Relaxed surfaces of BaGeN2 (Cmce)

Miller indices refer to the conventional cell with roughly a = 5.8 Å, b = 11.6 Å, c = 7.9 Å. A slab's termination, or an adsorbate's site, needn't be the most stable one. Unless it was free, the lattice is the bulk crystal's, which may come from another functional.

A (010) slab (8 Ba, 8 Ge and 16 N atoms), relaxed in r2SCAN+rVV10:
32
Lattice="5.7886 0 0 0 7.6874 0 0 0 25.7286" pbc="T T F"
Ba 2.894 4.219 8.015
Ba 0 7.312 8.015
N 1.447 1.922 8.516
N 4.341 1.922 8.516
N 0 4.635 8.723
N 2.894 6.896 8.723
Ge 2.894 1.057 9.22
Ge 0 2.787 9.22
Ge 0 4.981 10.591
Ge 2.894 6.551 10.591
N 2.894 0.695 11.087
N 0 3.149 11.087
N 1.447 5.766 11.406
N 4.341 5.766 11.406
Ba 0 0.588 11.945
Ba 2.894 3.256 11.945
Ba 0 4.432 13.784
Ba 2.894 7.1 13.784
N 1.447 1.922 14.323
N 4.341 1.922 14.323
N 2.894 4.539 14.641
N 0 6.993 14.641
Ge 0 1.137 15.137
Ge 2.894 2.707 15.137
Ge 2.894 4.901 16.508
Ge 0 6.63 16.508
N 0 0.791 17.005
N 2.894 3.053 17.005
N 1.447 5.766 17.212
N 4.341 5.766 17.212
Ba 2.894 0.375 17.713
Ba 0 3.469 17.713

A (010) slab (12 Ba, 12 Ge and 24 N atoms), relaxed in r2SCAN+rVV10 with the first 20 atoms held:
48
Lattice="5.7886 0 0 0 7.6874 0 0 0 31.6139" pbc="T T F"
Ba 0 0.548 11.943
Ba 2.894 3.296 11.943
Ba 0 4.391 13.785
Ba 2.894 7.14 13.785
N 1.447 1.922 14.355
N 4.341 1.922 14.355
N 2.894 4.561 14.614
N 0 6.97 14.614
Ge 0 1.119 15.155
Ge 2.894 2.725 15.155
Ge 2.894 4.963 16.459
Ge 0 6.568 16.459
N 0 0.717 16.999
N 2.894 3.126 16.999
N 1.447 5.766 17.259
N 4.341 5.766 17.259
Ba 2.894 0.548 17.829
Ba 0 3.296 17.829
Ba 2.894 4.391 19.671
Ba 0 7.14 19.671
Ba 2.894 4.219 8.012
Ba 0 7.313 8.012
N 1.447 1.922 8.515
N 4.341 1.922 8.515
N 0 4.631 8.721
N 2.894 6.9 8.721
Ge 2.894 1.061 9.223
Ge 0 2.783 9.223
Ge 0 4.976 10.587
Ge 2.894 6.556 10.587
N 2.894 0.699 11.091
N 0 3.145 11.091
N 1.447 5.766 11.395
N 4.341 5.766 11.395
N 1.447 1.922 20.219
N 4.341 1.922 20.219
N 0 4.542 20.523
N 2.894 6.989 20.523
Ge 2.894 1.132 21.027
Ge 0 2.712 21.027
Ge 0 4.905 22.391
Ge 2.894 6.627 22.391
N 2.894 0.787 22.893
N 0 3.057 22.893
N 1.447 5.766 23.099
N 4.341 5.766 23.099
Ba 0 0.375 23.602
Ba 2.894 3.469 23.602
